Relaxed structures: amorphous Sn15Te78Se7

A learned potential made each cell by melting and quenching, and DFT then relaxed it at 0 K.

A cell of the glass, with its volume free (7 Se, 15 Sn and 78 Te atoms), relaxed in r2SCAN+rVV10:
100
Lattice="15.1744 0 0 0 15.1744 0 0 0 15.1744" pbc="T T T"
Te 5.536 3.932 0.129
Te 3.375 13.37 0.258
Sn 12.11 1.112 0.473
Te 4.807 10.905 0.484
Se 14.111 14.259 0.513
Se 9.343 2.669 0.823
Te 8.917 9.509 0.893
Te 14.202 8.427 0.986
Te 13.841 11.222 1.306
Sn 8.019 5.046 1.38
Sn 1.902 9.608 1.433
Te 10.157 14.126 1.457
Te 6.768 7.858 1.831
Te 6.44 0.266 2.032
Sn 14.995 2.919 2.343
Te 10.911 5.751 2.425
Te 1.515 5.196 2.508
Te 1.823 1 2.785
Te 3.835 13.304 3.045
Sn 9.053 1.181 3.074
Te 12.503 2.129 3.32
Te 5.221 2.412 3.362
Te 10.431 8.358 3.543
Te 4.911 6.271 3.961
Te 11.742 11.749 3.991
Te 1.536 12.009 3.994
Te 7.345 4.026 4.118
Te 3.113 8.445 4.058
Te 14.545 7.476 4.395
Te 7.876 7.502 4.475
Te 5.578 10.725 4.673
Te 13.005 13.985 5.035
Te 7.442 12.881 5.085
Te 2.567 4.389 5.223
Te 1.273 0.427 5.578
Te 9.522 11.089 5.653
Te 10.763 4.747 5.881
Te 14.224 10.121 5.938
Te 0.396 2.954 6.334
Te 3.233 11.987 6.303
Te 9.598 15.151 6.273
Te 5.043 0.673 6.373
Sn 12.886 6.475 6.374
Sn 1.571 7.01 6.416
Te 6.184 9.265 7.006
Te 11.547 8.737 7.335
Te 7.509 1.504 7.384
Te 9.379 6.796 7.42
Te 13.809 12.738 7.409
Te 12.5 2.257 7.724
Te 0.962 9.557 7.931
Se 14.705 5.788 8.075
Te 1.497 13.515 8.075
Te 6.925 4.967 8.485
Te 10.332 13.466 8.471
Te 4.097 4.637 8.574
Se 3.171 6.962 8.629
Te 4.24 14.622 8.802
Te 4.922 10.842 8.905
Te 7.609 12.216 8.933
Te 13.957 0.58 9.392
Te 10.309 2.679 9.353
Sn 14.055 8.179 9.573
Te 2.522 1.64 9.657
Te 8.776 8.799 9.833
Te 6.598 7.191 10.237
Sn 9.634 0.213 10.627
Te 13.518 11.335 10.709
Te 0.757 3.949 10.789
Te 7.223 13.924 11.104
Te 4.714 2.517 11.193
Te 11.994 5.419 11.215
Te 10.84 11.551 11.367
Te 11.131 8.01 11.54
Te 1.69 10.798 11.536
Te 13.784 1.995 11.781
Se 0.367 7.527 11.758
Sn 3.026 8.016 11.847
Te 8.092 2.466 11.926
Te 0.892 14.779 12.048
Te 3.292 13.082 12.123
Te 11.677 15.133 12.649
Te 2.624 4.2 12.792
Te 5.393 10.397 12.989
Te 6.16 5.555 13.129
Sn 10.553 3.719 13.195
Sn 13.699 9.124 13.24
Sn 13.893 13.074 13.205
Te 4.623 0.604 13.275
Te 8.088 9.63 13.394
Te 8.908 6.051 13.815
Se 0.509 11.001 13.946
Te 11.753 11.358 14.292
Te 8.42 13.953 14.435
Sn 7.245 1.482 14.559
Te 0.908 5.719 14.779
Te 3.044 7.533 14.843
Se 14.72 2.789 14.914
Sn 1.124 0.539 14.976
Te 11.79 6.101 15.009

A cell of the glass, with its volume free (7 Se, 15 Sn and 78 Te atoms), relaxed in r2SCAN+rVV10:
100
Lattice="15.1795 0 0 0 15.1795 0 0 0 15.1795" pbc="T T T"
Te 10.954 11.36 0.016
Te 10.055 0.904 0.236
Te 4.494 7.666 0.194
Te 8.716 12.968 0.186
Te 2.388 2.21 0.44
Te 2.246 5.771 0.699
Te 11.347 3.438 0.772
Te 14.84 2.548 0.88
Te 1.908 14.559 1.1
Te 4.779 10.959 1.174
Te 12.782 13.106 1.262
Te 7.567 2.217 1.36
Te 8.426 6.407 1.584
Te 14.004 8.294 1.867
Te 7.221 10.257 2.339
Te 4.281 14.566 2.583
Te 5.479 4.026 2.692
Te 12.232 6.303 2.68
Te 14.53 0.555 2.936
Te 1.237 7.138 2.865
Te 1.251 12.263 3.142
Te 9.434 3.936 3.174
Te 10.684 9.728 3.371
Sn 14.547 4.609 3.492
Te 3.407 10.131 3.564
Te 10.482 12.535 3.656
Sn 3.958 1.917 3.905
Te 5.379 7.935 3.977
Te 7.626 14.953 3.983
Se 1.67 3.069 4.532
Sn 13.733 10.434 4.457
Te 10.101 0.854 4.61
Te 12.956 2.245 4.555
Te 3.52 5.943 4.826
Te 7.309 4.831 4.875
Te 8.706 9.208 5.232
Te 5.496 11.788 5.321
Te 1.716 13.833 5.395
Te 5.77 0.938 5.874
Te 1.16 9.8 6.122
Te 9.819 6.155 6.163
Te 13.859 13.004 6.277
Te 14.348 5.683 6.353
Te 10.995 12.879 6.447
Sn 1.59 7.074 6.624
Se 12.642 8.998 6.576
Sn 0.041 2.841 6.726
Te 7.601 13.232 6.828
Te 5.751 8.969 7.033
Te 11.19 3.97 7.31
Sn 10.352 10.06 7.477
Te 3.782 12.439 7.46
Te 9.179 2.088 7.552
Te 4.712 3.185 7.639
Se 1.82 0.57 8.03
Sn 14.236 10.581 8.13
Te 12.942 1.113 8.573
Te 2.223 3.999 8.613
Te 6.458 6.869 8.789
Te 9.187 7.376 8.807
Te 8.092 11.614 9.059
Te 2.494 6.779 9.265
Te 5.381 10.721 9.267
Te 10.853 14.468 9.437
Sn 3.999 1.016 9.47
Sn 0.024 0.09 9.845
Se 13.18 6.883 9.824
Te 6.28 14.699 10.137
Te 8.804 3.486 10.157
Te 11.604 10.293 10.232
Te 1.731 9.621 10.253
Sn 14.509 4.364 10.523
Se 0.419 12.827 10.552
Te 2.976 13.247 10.563
Te 6.045 3.564 11.146
Sn 14.931 8.001 11.353
Te 9.312 9.213 11.406
Sn 11.069 6.106 11.501
Te 12.104 13.105 11.489
Te 3.391 2.121 11.961
Te 0.497 1.607 12.168
Se 12.558 3.883 12.311
Se 0.666 5.83 12.442
Sn 6.821 1.071 12.502
Te 9.586 1.845 12.456
Te 7.452 6.743 12.704
Te 8.061 13.047 12.675
Te 12.949 0.36 12.973
Te 5.89 11.313 12.972
Te 3.19 8.939 13.087
Te 13.744 9.57 13.286
Sn 3.815 13.352 13.438
Te 5.063 5.502 13.519
Te 11.903 7.591 13.96
Te 14.432 13.53 14.23
Sn 13.818 5.252 14.31
Te 9.39 5.094 14.412
Te 2.061 11.149 14.355
Te 7.544 8.622 15.044
Te 5.687 0.475 15.112

A cell of the glass, with its volume free (7 Se, 15 Sn and 78 Te atoms), relaxed in r2SCAN+rVV10:
100
Lattice="15.3034 0 0 0 15.3034 0 0 0 15.3034" pbc="T T T"
Te 14.532 12.318 0.23
Te 7.411 9.095 0.34
Te 3.247 13.355 0.393
Te 8.49 3.336 0.64
Sn 8.276 6.335 0.692
Se 1.279 8.418 0.77
Se 0.13 5.368 0.871
Te 11.234 13.48 0.868
Sn 13.698 9.656 1.09
Te 4.07 6.28 1.395
Te 10.734 10.797 1.371
Sn 0.164 2.974 1.814
Te 8.877 14.519 1.918
Te 10.986 2.933 2.074
Te 0.136 13.85 2.331
Te 12.46 6.658 2.545
Te 6.682 11.79 2.639
Te 6.31 5.392 2.737
Te 4.632 13.64 2.839
Te 5.445 9.305 3.101
Sn 1.647 5.851 3.335
Se 2.138 3.19 3.38
Te 9.845 6.665 3.455
Te 13.448 2.586 3.824
Te 15.212 9.604 3.885
Te 1.985 11.459 3.892
Te 13.171 14.417 3.911
Te 5.245 1.864 4.113
Te 9.216 3.348 4.266
Te 9.865 9.648 4.278
Te 13.801 5.374 4.608
Te 7.768 1.028 4.854
Te 9.974 12.454 4.982
Te 3.771 9.788 5.258
Te 7.281 12.675 5.513
Te 13.354 10.582 5.773
Te 3.305 5.295 6.129
Te 4.12 14.338 6.298
Te 14.716 14.617 6.259
Te 4.854 3.026 6.647
Te 10.17 8.399 6.843
Te 0.784 3.455 6.933
Te 8.32 5.111 7.237
Te 10.912 4.016 7.285
Sn 13.078 7.795 7.29
Te 13.908 1.658 7.431
Te 0.625 7.21 7.371
Te 5.299 7.259 7.367
Te 10.073 15.301 7.43
Te 1.566 9.763 7.818
Te 10.907 10.808 8.19
Te 5.72 0.177 8.25
Sn 14.526 11.526 8.331
Te 2.684 12.939 8.326
Te 7.962 13.695 8.265
Te 7.229 9.214 8.472
Te 5.352 11.376 8.695
Te 12.474 5.446 9.128
Te 2.028 0.349 9.176
Sn 9.624 2.045 9.496
Te 1.452 3.391 9.687
Te 13.005 9.307 9.719
Te 4.227 3.702 9.932
Te 7.743 4.644 9.93
Te 4.052 6.862 9.869
Te 11.569 13.372 10.078
Sn 3.937 9.688 10.421
Te 14.941 7.114 10.65
Te 12.154 1.192 10.727
Sn 7.207 7.555 10.996
Te 1.621 11.254 11.014
Te 7.739 0.259 11.104
Te 0.344 14.842 11.203
Se 9.695 8.459 11.432
Te 13.145 3.44 12.125
Sn 10.721 5.97 12.145
Se 5.812 9.648 12.327
Te 7.059 2.546 12.537
Te 8.883 11.912 12.502
Te 12.888 12.827 12.481
Te 3.854 1.842 12.589
Te 2.328 13.496 12.587
Se 2.865 6.942 12.84
Sn 10.338 14.553 12.84
Te 13.488 6.88 13.064
Sn 0.995 8.887 13.293
Te 12.927 9.905 13.268
Te 6.81 5.869 13.435
Te 9.734 2.899 13.51
Sn 1.3 4.538 13.733
Sn 9.966 9.461 13.951
Te 6.625 12.531 13.976
Sn 4.941 8.001 14.278
Te 12.833 2.161 14.598
Te 3.986 3.98 14.691
Te 0.402 1.416 14.834
Se 10.653 6.954 14.861
Te 7.493 15.015 14.853
Te 3.044 10.089 15.236
Te 3.443 0.902 15.259

A cell of the glass, with its volume free (7 Se, 15 Sn and 78 Te atoms), relaxed in r2SCAN+rVV10:
100
Lattice="15.1965 0 0 0 15.1965 0 0 0 15.1965" pbc="T T T"
Te 2.119 8.926 0.087
Te 6.891 9.168 0.155
Te 14.569 9.29 0.334
Sn 11.943 0.058 0.772
Sn 9.315 10.941 0.983
Sn 12.007 5.185 1.159
Te 11.973 12.112 1.445
Se 14.613 0.142 1.529
Te 1.06 11.297 1.713
Te 8.139 6.944 1.806
Te 5.377 0.044 1.927
Sn 1.106 2.364 1.895
Te 8.544 2.791 1.853
Te 5.258 10.527 1.985
Te 2.775 14.35 2.355
Te 2.994 4.876 2.583
Te 3.964 7.741 2.557
Se 8.153 12.787 2.831
Te 14.003 3.85 3.002
Te 0.184 6.296 3
Te 9.832 4.874 3.168
Te 12.79 7.57 3.181
Te 9.647 9.186 3.569
Te 11.379 0.484 3.73
Sn 10.599 13.015 3.713
Te 6.333 7.292 4.107
Te 1.34 9.604 4.073
Te 14.338 13.059 4.136
Te 8.438 1.407 4.234
Sn 7.159 10.568 4.367
Te 1.67 1.201 4.611
Te 3.488 12.337 4.726
Te 5.982 2.837 5
Te 14.077 10.523 5.167
Te 5.614 14.026 5.304
Sn 3.272 4.698 5.486
Te 12.065 6.238 5.569
Te 10.631 11.003 5.638
Te 0.762 3.424 6.257
Te 2.014 7.285 6.385
Te 7.2 4.812 6.539
Te 14.723 14.59 6.497
Te 4.573 8.308 6.779
Te 4.199 0.765 7.004
Te 8.76 14.793 7.01
Te 3.946 10.963 7.262
Te 13.767 7.369 7.362
Te 8.476 8.11 7.369
Te 10.69 2.389 7.645
Te 12.545 13.163 7.643
Sn 7.76 12.071 7.685
Te 0.904 11.281 8.295
Te 4.149 5.311 8.764
Te 2.951 14.209 8.778
Sn 6.562 0.633 8.922
Sn 2.119 2.704 8.901
Te 8.059 3.479 8.864
Te 10.027 6.617 9.221
Te 11.979 8.735 9.178
Te 12.524 3.733 9.26
Sn 10.626 14.99 9.322
Te 6.981 9.411 9.41
Se 5.968 13.231 9.415
Te 0.431 0.334 9.574
Te 1.517 8.835 9.642
Te 13.65 11.536 9.714
Se 9.667 12.136 9.792
Te 0.321 4.628 10.236
Se 4.599 1.64 10.727
Te 5.663 3.947 10.738
Te 13.108 1.45 10.942
Se 8.311 0.559 11.045
Te 2.616 6.063 11.141
Sn 7.82 13.198 11.347
Te 4.045 10.744 11.65
Te 1.942 12.633 11.636
Te 11.133 5.037 11.749
Te 13.39 7.448 11.705
Te 5.385 7.463 11.809
Te 8.148 8.634 11.806
Te 0.056 9.589 11.896
Te 10.643 10.287 12.056
Sn 14.116 3.562 12.878
Sn 10.254 1.93 13.099
Te 5.969 12.004 13.145
Te 12.963 14.215 13.177
Te 7.996 3.905 13.3
Te 1.438 2.24 13.595
Te 9.68 12.906 13.677
Te 1.862 6.243 14.145
Te 9.743 6.42 14.1
Te 14.234 6.423 14.31
Sn 0.176 15.082 14.257
Te 5.189 0.72 14.428
Te 2.243 13.167 14.391
Te 5.05 6.899 14.516
Te 11.159 8.915 14.535
Te 5.539 3.447 14.657
Se 12.108 2.684 15.027
Te 9.067 0.08 15.159

A cell of the glass, with its volume free (7 Se, 15 Sn and 78 Te atoms), relaxed in r2SCAN+rVV10:
100
Lattice="15.2325 0 0 0 15.2325 0 0 0 15.2325" pbc="T T T"
Te 13.593 7.791 0
Te 1.942 5.3 0.086
Te 6.655 9.549 0.103
Te 12.597 10.559 0.082
Sn 6.392 14.977 0.101
Sn 7.756 3.436 0.329
Te 14.458 4.831 0.373
Te 10.964 4.696 0.492
Te 1.704 11.419 0.531
Sn 11.007 1.679 0.664
Te 11.658 14.047 0.726
Te 3.758 0.919 0.86
Te 8.482 11.844 1.615
Te 8.198 5.833 1.907
Te 14.481 11.602 1.862
Se 8.569 1.525 1.986
Te 2.613 9.348 2.267
Te 5.935 12.991 2.365
Te 14.189 0.09 2.655
Sn 14.989 8.275 2.82
Te 2.497 13.881 2.822
Te 12.497 2.236 3.137
Te 5.727 6.376 3.229
Te 9.291 8.445 3.327
Te 6.279 9.074 3.328
Te 5.289 2.615 3.354
Te 11.889 7.006 3.442
Te 2.834 3.958 3.459
Te 15.164 5.433 3.647
Se 11.968 11.169 3.914
Te 9.218 3.449 4.017
Sn 10.289 13.411 4.07
Sn 1.685 11.359 4.347
Te 6.596 14.502 4.595
Te 3.012 0.064 5.169
Te 1.424 2.302 5.393
Te 7.967 12.091 5.436
Sn 13.709 14.924 5.484
Te 15.142 9.25 5.553
Te 9.933 1.508 5.865
Te 6.087 3.62 5.93
Te 9.818 9.675 5.912
Te 3.001 7.065 6.01
Te 4.072 10.849 5.951
Te 8.966 5.575 6.117
Te 11.615 6.594 6.171
Sn 13.188 11.541 6.158
Se 0.113 12.99 6.348
Te 0.016 5.304 6.454
Se 11.626 13.681 6.591
Te 12.888 3.812 6.8
Te 7.313 1.456 7.12
Te 14.296 1.428 7.582
Te 7.804 9.101 7.737
Te 5.125 6.476 7.783
Sn 2.11 9.216 7.803
Te 3.886 12.881 7.913
Te 12.605 9.806 8.317
Te 8.218 13.499 8.444
Sn 9.487 4.034 8.645
Te 4.302 0.853 8.834
Te 3.16 4.536 8.765
Te 0.004 7.273 9.351
Te 6.035 12.094 9.416
Te 11.291 6.312 9.621
Te 10.61 11.273 9.604
Se 7.371 5.335 9.804
Te 11.102 0.957 9.899
Sn 8.787 7.491 9.865
Te 0.231 11.434 9.924
Te 1.812 0.363 10.034
Te 0.727 2.929 10.007
Te 4.381 8.365 9.974
Te 13.213 14.256 10.049
Te 4.864 3.031 10.418
Te 8.845 14.989 10.895
Sn 2.229 6.513 10.999
Sn 14.367 9.15 11.393
Te 2.262 12.295 11.591
Te 11.636 10.855 12.141
Te 5.398 14.787 12.124
Se 8.76 8.404 12.247
Te 3.511 9.876 12.5
Te 7.167 10.5 12.621
Te 12.939 13.293 12.563
Te 1.822 4.003 12.727
Sn 13.858 4.215 12.669
Te 12.37 7.184 12.732
Te 10.576 4.567 12.969
Te 5.92 5.702 12.981
Sn 3.024 0.954 13.143
Te 9.147 2.069 13.382
Te 1.189 8.417 13.393
Se 13.099 1.714 13.732
Te 0.919 14.214 13.765
Te 5.194 12.694 13.919
Te 5.104 3.468 14.564
Te 4.698 7.62 14.56
Te 9.353 13.24 14.607
Te 15.18 1.32 15.148

A cell of the glass, with its volume free (7 Se, 15 Sn and 78 Te atoms), relaxed in r2SCAN+rVV10:
100
Lattice="15.1418 0 0 0 15.1418 0 0 0 15.1418" pbc="T T T"
Sn 13.116 10.981 0.138
Te 1.179 1.998 0.214
Sn 5.159 4.757 0.528
Te 4.445 12.499 0.645
Te 12.285 1.254 0.718
Te 4.128 8.279 0.854
Te 8.086 14.755 0.905
Te 8.325 6.903 1.177
Te 5.433 1.042 1.533
Te 14.38 3.586 1.549
Te 10.191 11.826 1.613
Te 13.847 14.223 1.658
Te 5.991 10.307 1.794
Te 1.623 11.714 1.842
Te 1.19 5.627 2.139
Te 3.058 2.611 2.241
Sn 1.245 8.787 2.282
Sn 11.762 7.082 2.369
Te 7.565 4.596 2.605
Te 13.505 9.41 2.931
Te 10.555 1.388 3.012
Te 4.477 6.718 3.287
Te 10.311 4.137 3.388
Te 1.898 0.019 3.51
Te 11.994 13.343 3.504
Sn 8.877 10.347 3.764
Te 4.529 14.394 4.043
Se 9.868 7.521 4.187
Te 13.671 6.09 4.43
Sn 4.879 11.151 4.474
Te 1.018 12.543 4.454
Se 7.193 12.654 4.481
Te 6.322 8.383 4.863
Te 7.34 2.006 4.954
Te 12.895 0.21 5.521
Te 1.786 9.276 5.498
Sn 13.58 10.47 5.659
Te 0.982 2.241 5.837
Te 3.613 3.082 5.791
Te 12.322 4.092 5.847
Te 2.575 6.606 6.018
Te 10.615 11.022 6.037
Te 10.091 14.391 6.549
Sn 5.297 0.733 6.621
Te 9.342 1.975 6.816
Te 13.192 7.766 6.924
Sn 10.151 8.192 6.917
Te 8.779 5.633 7.113
Te 7.31 13.491 7.098
Te 14.856 14.431 7.281
Te 5.19 7.946 7.414
Te 7.485 9.7 7.442
Te 14.604 3.989 7.637
Te 4.339 11.977 7.892
Te 1.975 10.514 8.116
Se 3.364 14.356 8.089
Te 13.491 12.336 8.486
Te 1.291 6.44 8.664
Te 5.847 2.083 9.194
Te 7.215 6.122 9.248
Te 11.778 1.571 9.39
Te 13.097 9.001 9.618
Sn 11.437 13.912 9.584
Sn 3.366 3.661 9.653
Te 10.369 8.751 9.822
Sn 8.739 1.835 10.067
Te 0.485 2.301 10.07
Te 3.344 7.859 10.142
Te 7.496 14.246 10.064
Te 9.327 12.143 10.234
Te 11.2 4.995 10.56
Te 1.524 13.091 10.717
Te 14.183 6.453 10.857
Sn 3.977 14.71 10.999
Te 8.577 4.624 11.365
Se 2.618 1.881 11.64
Te 4.271 5.668 11.671
Te 4.843 11.139 11.653
Te 7.256 9.829 11.837
Te 1.169 8.544 12.232
Sn 11.882 2.678 12.268
Te 14.785 3.964 12.262
Te 13.306 11.357 12.269
Se 9.616 1.197 12.635
Te 11.87 13.676 12.559
Te 13.847 0.579 13.044
Se 11.493 7.32 13.163
Te 0.839 13.113 13.392
Te 3.072 10.191 13.648
Te 5.637 2.37 14.04
Te 6.967 6.362 13.956
Te 6.716 13.366 14.028
Te 8.593 11.094 14.117
Te 3.012 14.646 14.231
Se 11.162 3.903 14.554
Te 13.033 5.711 14.597
Te 2.506 5.78 14.753
Te 14.904 8.594 14.782
Sn 8.483 2.356 14.901
Te 10.836 9.053 14.973
